Relaxed point defects in In7Te3As5 (Cc)

Each is one defect in a periodic cell, named by the atoms that it adds and removes. Nearby atoms may have rearranged, and its site needn't be the most stable one. Unless it was free, the lattice is the bulk crystal's, which may come from another functional.

One interstitial In atom (As20In29Te12, charge +3), relaxed in r2SCAN+rVV10:
61
Lattice="5.013 -8.6667 7.0795 5.013 8.6667 7.0795 -4.9678 0 14.1287" pbc="T T T"
Te -0.039 -0.841 2.425
In 2.472 -1.042 3.533
As 2.55 -5.36 6.221
As 2.583 -1.01 6.186
As 2.534 3.283 6.23
In 5.041 -1.043 7.127
In 5.004 3.24 7.128
In 1.519 -3.167 7.184
In 1.381 1.114 7.161
As 1.297 5.404 9.72
Te 4.913 -5.569 9.838
As 1.309 -3.212 9.786
As 5.026 -1.005 9.754
As 1.303 1.113 9.777
As 5.053 3.255 9.759
Te -2.588 -0.843 9.948
In 3.855 5.512 10.34
In 7.475 -1.087 10.645
In 3.797 -3.136 10.655
In 0.141 -1.057 10.705
In 3.785 1.139 10.653
In 0.091 3.273 10.659
In 7.511 3.384 10.675
Te 3.862 -7.514 12.928
As 0.075 -5.337 13.281
As 3.806 -3.171 13.28
As 0.046 -1.017 13.318
As 3.79 1.075 13.287
As 0.026 3.227 13.289
Te 3.842 5.392 13.252
Te 7.879 -1.037 13.435
In 6.262 1.182 14.129
In 2.569 -5.299 14.161
In 6.269 -3.254 14.165
In -1.134 -3.188 14.201
In 2.523 -1.063 14.173
In -1.3 1.1 14.169
In 2.441 3.092 14.254
In 2.646 7.728 14.28
As -1.185 -3.182 16.831
As 2.509 -1.049 16.803
As -1.194 1.097 16.806
Te 2.415 -5.641 16.934
Te 6.646 1.119 16.936
As 2.583 3.213 16.852
As -1.203 5.436 16.864
In 5.016 -1.102 17.478
In 1.28 -3.18 17.734
In 1.266 1.095 17.702
In -2.381 3.244 17.73
In 5.05 3.317 17.733
In 1.291 5.312 17.699
Te 1.205 -7.687 20.143
As 1.266 1.117 20.331
As 1.291 -3.192 20.363
Te 5.003 -1.047 20.358
Te 1.175 5.697 20.475
In 0.103 -5.406 21.146
In 3.692 -3.435 21.347
In 3.664 1.348 21.294
Te 4.121 1.133 24.048

One interstitial In atom (As20In29Te12, charge +1), relaxed in r2SCAN+rVV10:
61
Lattice="5.013 -8.6667 7.0795 5.013 8.6667 7.0795 -4.9678 0 14.1287" pbc="T T T"
In 2.445 -1.09 3.534
As 2.615 -5.383 6.233
As 2.522 -1.044 6.181
As 2.618 3.293 6.225
In 1.392 -3.234 7.11
In 1.341 1.164 7.072
In -1.146 -0.926 7.714
Te 4.946 7.747 9.49
As 1.227 -3.214 9.747
As 4.992 -1.056 9.695
As 1.248 1.042 9.732
As 5.046 3.174 9.716
As 1.255 5.381 9.693
Te 4.866 -5.601 9.844
Te -2.721 -0.827 10.186
In 3.824 5.407 10.295
In 3.72 -3.158 10.611
In 7.449 -1.154 10.591
In 3.734 1.081 10.61
In 0.088 3.221 10.637
In 7.486 3.32 10.691
In 0.035 -1.092 10.806
Te 3.863 -7.409 12.781
Te 3.755 5.27 13.122
As 3.794 -3.194 13.235
As 3.791 1.01 13.248
As 0.035 -5.392 13.255
As -0.025 3.192 13.269
As 0.111 -1.053 13.421
Te 7.851 -1.063 13.387
In 2.557 -5.338 14.066
In 6.253 -3.286 14.138
In 6.263 1.184 14.096
In -1.135 -3.235 14.202
In 2.61 -1.108 14.24
In -1.329 1.052 14.168
In 2.424 3.03 14.154
As -1.211 -3.237 16.833
As -1.233 1.066 16.805
As 2.553 3.185 16.771
As -1.222 5.387 16.79
Te 2.408 -5.639 16.855
As 2.562 -1.078 16.858
Te 6.59 1.08 16.913
In 1.279 5.296 17.649
In 1.265 -3.195 17.714
In 5.04 -1.151 17.694
In 1.255 1.067 17.655
In -2.417 3.23 17.718
In 5.012 3.296 17.705
Te 1.202 -7.692 20.074
As 1.338 -3.193 20.331
As 1.315 1.036 20.279
Te 5.439 -1.076 20.509
Te 1.184 5.625 20.452
In 0.201 -5.414 21.185
In 3.796 -3.301 21.24
In 0.038 -1.085 21.184
In 3.763 1.136 21.184
In 0.139 3.164 21.232
Te 4.067 1.081 23.988

Te in place of one In atom (As20In27Te13, charge +3), loosely relaxed in r2SCAN+rVV10:
60
Lattice="5.013 -8.6667 7.0795 5.013 8.6667 7.0795 -4.9678 0 14.1287" pbc="T T T"
In 2.418 -1.097 3.492
In 2.537 3.166 3.658
As 2.533 -1.036 6.137
As 2.564 -5.341 6.205
As 2.634 3.251 6.281
In 4.98 -1.069 7.066
In 1.332 1.123 7.077
In 1.367 -3.144 7.151
In 5.092 3.162 7.225
Te 4.923 7.717 9.458
As 4.955 -1.129 9.694
As 1.232 1.054 9.709
As 1.297 5.388 9.744
As 1.239 -3.25 9.764
As 5 3.208 9.857
Te -2.677 -0.783 10.118
Te 4.695 -5.88 10.256
In 7.405 -1.161 10.589
In 3.717 1.038 10.608
In 0.064 3.242 10.603
In 3.816 5.468 10.57
In 3.697 -3.199 10.713
In 0.082 -1.092 10.733
Te -3.569 0.73 12.435
Te 3.916 -7.389 12.639
As 0.057 -5.419 13.208
As 3.801 1.155 13.25
As 0.016 3.165 13.235
As 3.876 -3.078 13.309
As 0.174 -1.123 13.344
Te 7.915 -1.058 13.369
Te 3.686 5.74 13.423
In 2.598 -5.25 13.961
In -1.126 -3.272 14.142
In -1.249 0.964 14.053
In 6.28 1.109 14.117
In 2.492 3.273 14.13
In 6.339 -3.289 14.196
In 2.623 -0.984 14.257
Te 2.42 -5.653 16.721
As -1.295 1.048 16.709
As -1.246 -3.237 16.772
As 2.463 3.254 16.765
As 2.502 -1.047 16.88
Te 6.491 1.066 16.921
In 1.237 -3.246 17.554
In 1.177 1.117 17.64
In 4.977 -1.199 17.698
In 4.916 3.301 17.673
In 1.196 5.33 17.752
As 1.3 -3.205 20.231
As 1.277 1.057 20.284
Te 5.34 -1.143 20.505
Te 1.159 5.628 20.541
In 3.754 1.12 21.11
Te 0.105 -5.34 21.225
In 3.773 -3.41 21.269
As 3.708 -3.319 23.895
Te 4.034 1.044 23.92
In 2.549 3.293 24.731

Te in place of one In atom (As20In27Te13, charge +1), relaxed in r2SCAN+rVV10:
60
Lattice="5.013 -8.6667 7.0795 5.013 8.6667 7.0795 -4.9678 0 14.1287" pbc="T T T"
In 2.43 -1.089 3.537
In 2.515 3.205 3.612
As 2.515 -5.422 6.196
As 2.535 -1.042 6.184
As 2.576 3.233 6.254
In 1.251 1.098 7.101
In 1.386 -3.188 7.16
In 5.057 3.264 7.159
Te 4.945 7.662 9.469
Te -2.593 -0.884 9.641
As 4.987 -1.124 9.699
As 1.276 1.051 9.735
As 1.274 -3.238 9.778
As 5.029 3.207 9.796
As 1.298 5.384 9.755
Te 4.746 -5.842 10.179
In 7.449 -1.177 10.573
In -0.024 -1.085 10.622
In 3.761 1.044 10.589
In 0.094 3.225 10.636
In 3.827 5.428 10.583
In 3.752 -3.248 10.671
Te -3.774 0.85 12.842
Te 3.749 -7.675 13.017
As 0.056 -5.375 13.248
As 3.767 1.11 13.228
As 3.808 -3.172 13.297
As 0.077 -1.05 13.266
As 0.006 3.227 13.27
Te 7.842 -1.089 13.379
Te 3.697 5.652 13.406
In 2.596 -5.387 14.046
In -1.141 -3.211 14.147
In -1.283 1.056 14.121
In 6.213 1.08 14.142
In 6.27 -3.329 14.198
In 2.552 -1.039 14.157
In 2.49 3.217 14.158
Te 2.415 -5.633 16.848
As -1.212 -3.217 16.786
As 2.52 -1.023 16.786
As -1.257 1.058 16.773
As 2.51 3.216 16.785
As -1.243 5.355 16.782
Te 6.548 1.062 16.938
In 1.283 -3.179 17.595
In 1.308 5.413 17.582
In 4.97 -1.18 17.684
In 1.219 1.101 17.672
In 4.968 3.304 17.695
As 1.343 -3.082 20.213
As 1.28 1.127 20.312
Te 1.18 5.689 20.398
Te 5.392 -1.059 20.482
In 3.755 1.163 21.148
Te 0.131 -5.457 21.195
In 3.773 -3.282 21.223
In 0.043 -1.023 21.192
Te 4.084 1.054 23.962
In 2.562 3.303 24.728

Te in place of one In atom (As20In27Te13, charge +2, atomic moments summing to 0.6 μB), loosely relaxed in r2SCAN+rVV10:
60
Lattice="5.013 -8.6667 7.0795 5.013 8.6667 7.0795 -4.9678 0 14.1287" pbc="T T T"
In 2.429 -1.09 3.515
In 2.516 3.184 3.63
As 2.529 -5.395 6.191
As 2.544 -1.049 6.16
As 2.592 3.224 6.265
Te 5.048 -5.298 7.138
In 1.375 -3.18 7.134
In 1.275 1.088 7.087
In 5.055 3.185 7.201
Te 4.936 7.695 9.464
As 4.968 -1.139 9.679
As 1.255 1.053 9.722
As 1.294 5.389 9.742
As 1.25 -3.24 9.756
As 5.003 3.208 9.834
Te -2.68 -0.749 10.113
Te 4.724 -5.883 10.237
In 7.417 -1.169 10.581
In 3.74 1.029 10.594
In 0.078 3.235 10.617
In 3.813 5.456 10.575
In 3.729 -3.246 10.674
In 0.064 -1.088 10.715
Te -3.624 0.84 12.509
Te 3.804 -7.586 12.86
As 0.056 -5.396 13.22
As 3.783 1.126 13.235
As 0.02 3.188 13.249
As 3.849 -3.13 13.286
As 0.143 -1.1 13.335
Te 7.891 -1.076 13.371
Te 3.684 5.71 13.424
In 2.608 -5.329 13.976
In -1.27 0.999 14.068
In 6.244 1.084 14.117
In 2.499 3.249 14.129
In -1.14 -3.253 14.152
In 6.309 -3.313 14.187
In 2.608 -1.021 14.219
Te 2.428 -5.624 16.75
As -1.281 1.057 16.723
As -1.228 -3.227 16.785
As 2.526 -1.015 16.841
As 2.484 3.257 16.765
Te 6.519 1.073 16.92
In 1.273 -3.204 17.545
In 1.191 1.126 17.641
In 4.988 -1.183 17.7
In 4.938 3.309 17.679
In 1.232 5.363 17.715
As 1.368 -3.159 20.184
As 1.27 1.08 20.285
Te 5.379 -1.09 20.506
Te 1.151 5.636 20.513
In 3.746 1.145 21.108
In 3.8 -3.349 21.247
In 0.047 -1.081 21.172
As 3.738 -3.312 23.882
Te 4.033 1.054 23.92
In 2.545 3.303 24.73

As in place of one In atom (As21In27Te12, charge +2), loosely relaxed in r2SCAN+rVV10:
60
Lattice="5.013 -8.6667 7.0795 5.013 8.6667 7.0795 -4.9678 0 14.1287" pbc="T T T"
In 2.431 -1.116 3.516
In 2.563 3.173 3.656
As 2.715 -5.363 6.232
As 2.533 -1.049 6.161
As 2.615 3.276 6.28
In 4.998 -1.104 7.059
In 1.331 1.126 7.067
As 5.062 -5.285 7.163
In 1.422 -3.209 7.153
In 5.089 3.213 7.198
Te 4.945 7.659 9.455
As 4.981 -1.16 9.697
As 1.238 1.021 9.698
As 1.254 -3.252 9.774
Te -2.682 -0.861 9.802
As 5.031 3.179 9.836
As 1.308 5.377 9.758
Te 4.741 -5.878 10.127
In 7.439 -1.185 10.585
In -0.065 -1.109 10.612
In 3.731 1.011 10.583
In 0.094 3.215 10.604
In 3.838 5.423 10.588
In 3.707 -3.226 10.72
Te 3.94 -7.371 12.583
As 0.058 -5.407 13.224
As 3.815 1.128 13.228
As 0.039 3.203 13.242
As 3.815 -3.088 13.323
As 0.032 -1.019 13.264
Te 7.896 -1.075 13.374
Te 3.729 5.696 13.419
In 2.596 -5.303 13.988
In -1.124 -3.228 14.124
In -1.316 1.102 14.14
In 6.311 1.145 14.097
In 2.522 3.241 14.137
In 6.291 -3.276 14.207
In 2.507 -0.968 14.201
Te 2.437 -5.71 16.765
As -1.235 -3.249 16.758
As 2.485 -1.105 16.838
As -1.25 1.036 16.786
As 2.491 3.184 16.767
As -1.268 5.332 16.799
Te 6.497 1.043 16.905
In 1.234 -3.296 17.602
In 1.289 5.364 17.606
In 4.955 -1.21 17.681
In 1.227 1.063 17.688
In 4.944 3.289 17.676
Te 1.1 -7.357 20.066
As 1.242 -3.296 20.27
As 1.285 1.062 20.329
Te 1.188 5.647 20.422
Te 5.328 -1.136 20.483
In 3.73 -3.391 21.249
In 3.765 1.129 21.159
Te 4.083 1.032 23.965
In 2.577 3.281 24.753

In in place of one Te atom (As20In29Te11, charge +1), relaxed in r2SCAN+rVV10:
60
Lattice="5.013 -8.6667 7.0795 5.013 8.6667 7.0795 -4.9678 0 14.1287" pbc="T T T"
In 2.437 -0.971 3.479
Te -1.309 0.91 5.998
As 2.513 -1.052 6.137
As 2.507 -5.398 6.193
As 2.511 3.218 6.24
In 5.001 -5.417 7.087
In 1.312 -3.206 7.055
In 4.972 -1.121 7.062
In 1.22 1.059 7.088
In 4.972 3.093 7.166
In 5.277 7.586 8.75
Te -2.52 -0.914 9.471
As 1.296 -3.215 9.706
As 4.972 -1.057 9.713
As 1.293 1.046 9.735
As 5 3.271 9.773
Te 4.918 -5.673 9.894
In 3.755 5.601 10.247
In -0.016 -1.09 10.61
In 7.44 -1.136 10.553
In 3.753 1.112 10.645
In 0.057 3.174 10.646
In 7.493 3.32 10.627
In 3.746 -3.199 10.651
Te 3.677 5.691 13.152
As 0.049 -5.414 13.264
As 3.725 -3.231 13.281
As 0.021 -1.073 13.262
As 3.724 1.096 13.282
As 0.002 3.215 13.284
Te 7.714 -1.101 13.382
Te -3.931 0.713 13.487
In 2.57 -5.47 14.083
In 6.186 1.173 14.14
In 2.511 3.284 14.13
In 6.176 -3.36 14.192
In -1.079 -3.257 14.245
In 2.493 -1.075 14.162
In -1.203 1.064 14.249
As 6.192 -3.306 16.81
As 2.501 -1.047 16.797
As 2.579 3.328 16.799
As -1.19 5.417 16.821
Te 2.364 -5.659 16.931
As -1.2 -3.199 16.862
As -1.083 1.125 16.865
Te 6.603 1.056 16.934
In 1.343 5.529 17.607
In 1.273 -3.192 17.717
In 4.956 -1.152 17.653
In 1.379 1.164 17.694
In -2.343 3.246 17.736
In 5.044 3.341 17.706
As 1.301 1.026 20.33
As 1.298 -3.271 20.353
Te 5.345 -1.093 20.459
Te 1.2 5.559 20.527
In 3.757 1.132 21.214
In 3.764 -3.315 21.263
Te 4.106 1.076 24.026

In in place of one Te atom (As20In29Te11, charge +3), loosely relaxed in r2SCAN+rVV10:
60
Lattice="5.013 -8.6667 7.0795 5.013 8.6667 7.0795 -4.9678 0 14.1287" pbc="T T T"
In 2.536 3.251 3.611
As 2.511 -5.405 6.215
As 2.499 3.226 6.231
As 2.496 -1.046 6.274
In 1.321 -3.252 7.12
In 5.005 -1.111 7.142
In 1.166 1.113 7.092
In 4.962 3.122 7.11
In 5.139 7.658 8.381
As 1.272 1.07 9.729
As 5.036 3.226 9.728
As 1.276 5.432 9.745
As 1.285 -3.23 9.752
As 4.997 -1.082 9.782
Te 4.872 -5.727 9.853
In 3.792 5.391 10.542
In -0.031 -1.082 10.581
In 3.73 1.093 10.635
In 3.746 -3.242 10.673
In 0.101 3.23 10.656
In 7.479 3.275 10.675
Te 3.686 -7.737 13.036
As 0.048 -1.062 13.227
As 0.048 -5.407 13.285
As 3.745 -3.231 13.303
Te -3.863 0.8 13.252
As 3.716 1.124 13.266
As 0.014 3.256 13.288
Te 3.657 5.76 13.335
Te 7.707 -1.07 13.44
In 2.575 -5.462 14.094
In 2.514 -1.062 14.142
In -1.19 1.07 14.138
In 6.194 -3.358 14.21
In -1.093 -3.225 14.154
In 6.149 1.203 14.183
In 2.496 3.273 14.182
Te 2.486 7.724 16.49
As -1.221 -3.271 16.789
As 2.501 -1.058 16.777
As -1.191 1.123 16.783
As 2.536 3.276 16.833
As -1.222 5.383 16.807
Te 2.404 -5.658 16.942
Te 6.593 1.071 16.956
In 1.315 5.505 17.545
In 1.28 -3.189 17.705
In 4.952 -1.123 17.677
In 1.311 1.105 17.695
In 5.01 3.33 17.736
In -2.13 -1.065 17.834
As 1.277 -3.24 20.336
As 1.278 1.029 20.334
Te 1.195 5.563 20.438
Te 5.33 -1.077 20.473
In 0.059 -5.404 21.186
In 3.738 -3.292 21.248
In 3.741 1.15 21.208
Te 4.135 1.09 24.019
In 2.536 -1.131 24.695

In in place of one Te atom (As20In29Te11, charge -1), relaxed in r2SCAN+rVV10:
60
Lattice="5.013 -8.6667 7.0795 5.013 8.6667 7.0795 -4.9678 0 14.1287" pbc="T T T"
In -0.213 -0.216 1.649
In 2.012 -1.109 3.43
Te -1.271 0.894 5.959
As 2.493 -1.088 6.112
As 2.526 -5.387 6.199
As 2.526 3.203 6.251
In 1.318 -3.212 7.127
In 4.94 -1.09 7.05
In 1.246 1.02 7.107
In 4.986 3.142 7.217
As 4.969 -1.064 9.699
Te 4.942 -5.595 9.841
As 1.283 -3.23 9.774
As 1.276 1.036 9.755
As 4.958 3.283 9.824
As 1.441 5.366 9.833
In 4.156 5.88 10.416
In 7.424 -1.188 10.558
In -0.032 -1.091 10.648
In 3.757 1.109 10.639
In 0.106 3.242 10.63
In 7.46 3.279 10.612
In 3.742 -3.167 10.682
As 0.049 -5.421 13.282
As 3.802 -3.256 13.314
As 0.031 -1.08 13.301
As 3.727 1.048 13.287
As 0.043 3.203 13.285
Te 3.672 5.586 13.327
Te 7.752 -1.095 13.375
In 2.593 -5.486 14.057
In 6.2 1.174 14.118
In -1.12 -3.263 14.25
In 2.511 -1.125 14.183
In 2.517 3.217 14.201
In 6.25 -3.366 14.297
In -1.216 1.086 14.254
Te 2.457 7.719 16.643
As 2.515 -1.085 16.817
As -1.185 5.377 16.818
Te 2.403 -5.664 16.886
As -1.285 -3.191 16.866
As -1.217 0.963 16.881
Te 6.571 1.042 16.924
As 2.538 3.245 16.857
In 4.993 -1.249 17.633
In 1.216 -3.219 17.683
In 1.27 1.095 17.686
In -2.315 3.184 17.736
In 5.016 3.304 17.725
In 1.336 5.459 17.672
Te 1.268 -7.666 20.133
As 1.319 -3.194 20.328
As 1.269 1.059 20.334
Te 5.35 -1.092 20.457
Te 1.163 5.616 20.54
In 0.093 -5.368 21.136
In 3.736 1.118 21.196
In 3.786 -3.336 21.254
Te 4.087 1.035 24.007

In in place of one Te atom (As20In29Te11, charge -3), relaxed in r2SCAN+rVV10:
60
Lattice="5.013 -8.6667 7.0795 5.013 8.6667 7.0795 -4.9678 0 14.1287" pbc="T T T"
In 2.452 -1.089 3.57
As 2.512 -1.04 6.211
As 2.419 3.296 6.234
In 1.313 -3.224 7.078
In 1.194 1.114 7.082
In 4.883 3.112 7.081
In 4.966 -1.103 7.166
Te 4.886 7.689 9.639
As 1.267 -3.233 9.732
As 1.258 1.048 9.743
As 4.983 3.177 9.725
Te 4.865 -5.601 9.784
As 5.141 -1.077 9.784
In 3.683 5.333 10.512
In -0.061 -1.104 10.59
In 3.749 0.996 10.647
In 0.066 3.24 10.63
In 3.75 -3.129 10.667
In 7.455 3.31 10.674
In 7.451 -1.087 11.304
Te 3.699 -7.722 13.041
As 0.065 -5.397 13.237
As 3.891 -3.203 13.296
As 0.032 -1.061 13.252
As 3.862 1.067 13.284
As 0.009 3.216 13.276
As 7.424 3.23 13.303
Te 3.607 5.633 13.335
In 8.921 -0.98 13.831
In 6.556 -2.778 13.944
In 6.491 0.648 13.906
In 2.626 -5.392 14.001
In 2.551 -1.081 14.07
In 2.51 3.142 14.12
In -1.098 -3.25 14.169
In -1.278 1.068 14.154
Te 2.416 7.675 16.599
As 6.222 -3.31 16.673
As 2.508 -1.092 16.741
Te 2.39 -5.644 16.837
As -1.245 -3.226 16.804
As -1.247 1.058 16.795
As 2.488 3.197 16.771
Te 6.471 1.095 16.896
In 1.206 5.38 17.504
In 4.997 -1.186 17.632
In 1.248 -3.205 17.675
In 1.25 1.043 17.652
In -2.402 3.252 17.731
In 4.958 3.31 17.681
Te 1.211 -7.638 20.074
As 1.277 -3.195 20.309
As 1.242 1.027 20.291
Te 1.224 5.504 20.372
Te 5.254 -1.093 20.456
In -0.021 -5.351 21.092
In 3.7 1.183 21.184
In 3.716 -3.352 21.304
As 3.675 -3.187 23.917
Te 4.007 1.109 23.945

In in place of one Te atom (As20In29Te11, charge +2, atomic moments summing to 0.5 μB), relaxed in r2SCAN+rVV10:
60
Lattice="5.013 -8.6667 7.0795 5.013 8.6667 7.0795 -4.9678 0 14.1287" pbc="T T T"
In 2.489 -1.028 3.519
As 2.509 -5.399 6.201
As 2.497 -1.049 6.166
As 2.502 3.221 6.233
In 5.009 -5.42 7.077
In 1.327 -3.218 7.093
In 4.973 -1.119 7.087
In 1.198 1.077 7.088
In 4.963 3.106 7.136
In 5.221 7.572 8.567
As 1.293 -3.22 9.734
As 4.986 -1.066 9.739
As 1.286 1.062 9.731
As 5.029 3.246 9.749
Te 4.89 -5.699 9.881
In 3.812 5.514 10.396
In -0.021 -1.082 10.597
In 7.474 -1.129 10.564
In 3.743 1.105 10.642
In 7.499 3.295 10.645
In 3.75 -3.216 10.668
In 0.095 3.215 10.653
Te 3.693 -7.747 13.062
As 0.033 -1.063 13.246
Te 3.675 5.736 13.243
As 0.051 -5.409 13.278
As 3.741 -3.229 13.298
As 3.725 1.115 13.277
As 0.014 3.243 13.288
Te 7.725 -1.085 13.421
Te -3.895 0.733 13.394
In 2.576 -5.464 14.094
In 2.504 -1.065 14.148
In 6.192 -3.357 14.206
In -1.081 -3.24 14.208
In -1.188 1.077 14.201
In 6.174 1.19 14.165
In 2.511 3.286 14.16
Te 2.495 7.731 16.508
As 6.262 -3.259 16.821
As -1.216 -3.228 16.828
As 2.504 -1.057 16.783
As -1.151 1.112 16.828
As 2.55 3.29 16.823
As -1.21 5.4 16.816
Te 2.394 -5.652 16.944
Te 6.599 1.07 16.949
In 1.327 5.514 17.565
In 1.266 -3.184 17.714
In 4.956 -1.134 17.664
In 1.329 1.115 17.698
In -2.389 3.243 17.734
In 5.023 3.339 17.726
As 1.283 -3.264 20.347
As 1.288 1.025 20.335
Te 5.337 -1.082 20.466
Te 1.2 5.56 20.485
In 3.748 1.143 21.214
In 3.747 -3.298 21.256
Te 4.135 1.08 24.025

In in place of one Te atom (As20In29Te11, charge -2, atomic moments summing to 0.6 μB), relaxed in r2SCAN+rVV10:
60
Lattice="5.013 -8.6667 7.0795 5.013 8.6667 7.0795 -4.9678 0 14.1287" pbc="T T T"
In 2.466 -1.097 3.587
As 2.498 -1.054 6.227
As 2.411 3.401 6.238
In 1.319 -3.293 7.08
In 1.194 1.154 7.078
In 4.874 3.136 7.086
In 4.964 -1.099 7.152
As 1.271 -3.229 9.728
As 1.27 1.056 9.733
As 4.986 3.182 9.725
Te 4.903 7.704 9.653
Te 4.87 -5.606 9.788
As 5.154 -1.078 9.768
In 3.708 5.346 10.517
In 3.758 -3.125 10.643
In -0.068 -1.095 10.567
In 3.762 0.992 10.626
In 0.073 3.243 10.606
In 7.455 3.271 10.677
In 7.488 -1.153 11.246
Te 3.712 -7.708 13.023
As 0.042 -5.393 13.248
As 0.009 -1.062 13.238
As 3.835 -3.2 13.275
As 3.848 1.057 13.266
As 7.424 3.108 13.31
As 0.017 3.202 13.255
Te 3.621 5.631 13.338
In 9.057 -0.944 13.819
In 2.607 -5.407 14.008
In 6.42 -2.681 13.989
In 6.398 0.531 14.045
In 2.515 -1.071 14.066
In 2.519 3.147 14.119
In -1.106 -3.241 14.194
In -1.268 1.063 14.173
Te 2.415 7.693 16.573
As 6.241 -3.278 16.688
As 2.507 -1.084 16.737
Te 2.391 -5.639 16.839
As -1.25 -3.245 16.825
As -1.248 1.062 16.812
As 2.5 3.195 16.765
Te 6.497 1.096 16.949
In 1.228 5.388 17.474
In 1.25 -3.198 17.673
In 4.984 -1.175 17.656
In 1.253 1.051 17.654
In -2.402 3.266 17.731
In 4.96 3.328 17.69
Te 1.241 -7.609 20.035
As 1.265 -3.203 20.303
As 1.224 1.045 20.292
Te 1.224 5.506 20.35
Te 5.261 -1.091 20.466
In -0.021 -5.36 21.101
In 3.686 1.171 21.19
In 3.717 -3.358 21.269
As 3.702 -3.207 23.882
Te 4.018 1.079 23.96

In in place of one As atom (As19In29Te12, charge -2), relaxed in r2SCAN+rVV10:
60
Lattice="5.013 -8.6667 7.0795 5.013 8.6667 7.0795 -4.9678 0 14.1287" pbc="T T T"
In 2.373 -1.063 3.531
As 2.516 -1.047 6.15
As 2.533 -5.376 6.199
As 2.511 3.235 6.217
In 1.353 -3.203 7.136
In 1.21 1.072 7.097
In 4.99 3.204 7.125
Te 4.928 7.677 9.403
In 5.009 -1.11 9.738
As 1.241 1.106 9.749
As 1.283 5.391 9.741
Te 4.908 -5.789 9.814
As 1.284 -3.277 9.778
As 4.997 3.245 9.759
In 3.834 5.453 10.535
In -0.004 -1.091 10.587
In 3.742 1.069 10.626
In 0.049 3.249 10.641
In 7.482 3.319 10.627
In 3.8 -3.312 10.657
Te 3.721 -7.684 13.008
As 0.042 -1.048 13.248
As 0.047 -5.393 13.27
As 3.746 -3.268 13.317
As 3.729 1.139 13.283
As 0.024 3.247 13.288
Te 3.664 5.667 13.352
Te 7.877 -1.062 13.491
In 2.575 -5.461 14.128
In 2.537 -1.07 14.115
In -1.278 1.087 14.136
In 6.215 1.156 14.105
In 6.232 -3.29 14.173
In -1.14 -3.221 14.172
In 2.497 3.247 14.191
Te 2.481 7.668 16.574
As -1.228 -3.196 16.808
As 2.509 -1.092 16.761
As -1.22 1.048 16.784
As 2.545 3.186 16.802
As -1.136 5.387 16.825
Te 2.376 -5.701 16.925
Te 6.568 1.07 16.928
In 1.258 1.069 17.642
In 1.381 5.382 17.599
In 1.26 -3.236 17.661
In 4.969 -1.16 17.651
In -2.386 3.241 17.693
In 4.99 3.3 17.708
Te 1.217 -7.696 20.104
As 1.303 -3.208 20.266
As 1.262 1.102 20.255
Te 1.18 5.639 20.404
Te 5.31 -1.06 20.46
In 0.117 -5.399 21.146
In 0.04 -1.071 21.193
In 3.699 1.176 21.202
In 3.732 -3.31 21.272
Te 4.188 1.152 23.99
In 2.566 -1.113 24.761

In in place of one As atom (As19In29Te12, charge -1, atomic moments summing to 0.6 μB), relaxed in r2SCAN+rVV10:
60
Lattice="5.013 -8.6667 7.0795 5.013 8.6667 7.0795 -4.9678 0 14.1287" pbc="T T T"
In 2.408 -1.072 3.528
As 2.511 -1.047 6.143
As 2.529 -5.38 6.199
As 2.51 3.236 6.217
In 1.358 -3.204 7.128
In 1.207 1.073 7.072
In 4.991 3.21 7.103
Te 4.954 7.672 9.386
In 5.035 -1.106 9.728
As 1.217 1.082 9.725
As 5.013 3.215 9.746
As 1.288 5.39 9.737
Te 4.903 -5.7 9.825
As 1.262 -3.276 9.768
In 3.827 5.453 10.54
In -0.027 -1.104 10.599
In 3.67 1.112 10.65
In 0.06 3.25 10.645
In 7.5 3.304 10.633
In 3.72 -3.259 10.741
Te 3.72 -7.695 12.993
As 0.043 -5.396 13.269
As 0.032 -1.048 13.251
As 3.74 1.104 13.288
As 0.023 3.246 13.285
Te 3.668 5.665 13.348
As 3.737 -3.286 13.371
Te 7.886 -1.069 13.486
In 2.557 -5.497 14.146
In 2.516 -1.087 14.133
In -1.282 1.09 14.134
In 6.231 1.147 14.108
In 6.242 -3.289 14.172
In -1.139 -3.225 14.174
In 2.497 3.243 14.174
Te 2.485 7.661 16.53
As -1.219 -3.213 16.809
As 2.507 -1.096 16.773
As -1.216 1.051 16.779
As 2.551 3.196 16.787
As -1.134 5.384 16.821
Te 2.383 -5.717 16.945
Te 6.58 1.062 16.925
In 1.267 1.077 17.625
In 1.382 5.395 17.594
In 1.266 -3.24 17.682
In 4.97 -1.16 17.652
In -2.373 3.238 17.699
In 4.993 3.283 17.711
Te 1.212 -7.694 20.104
As 1.275 1.12 20.237
As 1.291 -3.195 20.294
Te 1.183 5.65 20.403
Te 5.312 -1.062 20.458
In 0.108 -5.4 21.14
In 0.031 -1.023 21.169
In 3.705 1.173 21.202
In 3.734 -3.303 21.268
Te 4.211 1.148 23.988
In 2.599 -1.11 24.765
